Relaxed structures: monolayer antimonene on Rh(111)

The learned potential PET-MAD placed the sheet on the contact. DFT then relaxed the sheet and the contact's outer planes.

The sheet on a slab of the contact (Rh28Sb6), relaxed in r2SCAN+rVV10:
34
Lattice="0 7.0505 0 -6.1059 -3.5253 0 0 0 24.5226" pbc="T T F"
Rh -4.361 -1.511 7.009
Rh 0 0 7.009
Rh -2.617 0.504 7.009
Rh -5.234 1.007 7.009
Rh -0.872 2.518 7.009
Rh -3.489 3.022 7.009
Rh -1.745 5.036 7.009
Rh -2.908 -1.007 9.162
Rh -5.524 -0.504 9.162
Rh -1.163 1.007 9.162
Rh -3.78 1.511 9.162
Rh -2.035 3.525 9.162
Rh -4.652 4.029 9.162
Rh -0.291 5.54 9.162
Rh -5.815 -2.014 11.326
Rh -1.454 -0.504 11.326
Rh -4.071 0 11.326
Rh -2.326 2.014 11.326
Rh -4.943 2.518 11.326
Rh -0.582 4.029 11.326
Rh -3.198 4.532 11.326
Rh -4.358 -1.502 13.513
Rh -0.011 -0.002 13.512
Rh -2.617 0.503 13.532
Rh -5.222 1.005 13.517
Rh -0.88 2.507 13.516
Rh -3.483 3.012 13.514
Rh -1.75 5.047 13.516
Sb -4.657 4.026 15.711
Sb -0.588 4.026 15.702
Sb -2.624 0.499 16.046
Sb -4.758 1.712 17.484
Sb -0.507 1.743 17.483
Sb -2.605 5.095 17.485

The sheet on a slab of the contact (Rh35Sb6), relaxed in r2SCAN+rVV10:
41
Lattice="0 7.0505 0 -6.1059 -3.5253 0 0 0 26.7322" pbc="T T F"
Rh -5.815 -2.014 7.012
Rh -1.454 -0.504 7.012
Rh -4.071 0 7.012
Rh -2.326 2.014 7.012
Rh -4.943 2.518 7.012
Rh -0.582 4.029 7.012
Rh -3.198 4.532 7.012
Rh -4.361 -1.511 9.167
Rh 0 0 9.167
Rh -2.617 0.504 9.167
Rh -5.234 1.007 9.167
Rh -0.872 2.518 9.167
Rh -3.489 3.022 9.167
Rh -1.745 5.036 9.167
Rh -2.908 -1.007 11.344
Rh -5.524 -0.504 11.344
Rh -1.163 1.007 11.344
Rh -3.78 1.511 11.344
Rh -2.035 3.525 11.344
Rh -4.652 4.029 11.344
Rh -0.291 5.54 11.344
Rh -5.815 -2.014 13.537
Rh -1.454 -0.504 13.537
Rh -4.071 0 13.537
Rh -2.326 2.014 13.537
Rh -4.943 2.518 13.537
Rh -0.582 4.029 13.537
Rh -3.198 4.532 13.537
Rh -4.356 -1.499 15.713
Rh -0.015 -0.002 15.711
Rh -2.617 0.503 15.74
Rh -5.22 1.003 15.722
Rh -0.884 2.506 15.72
Rh -3.482 3.009 15.713
Rh -1.749 5.05 15.721
Sb -4.658 4.025 17.922
Sb -0.589 4.024 17.914
Sb -2.624 0.497 18.256
Sb -4.758 1.709 19.689
Sb -0.509 1.741 19.689
Sb -2.606 5.095 19.691
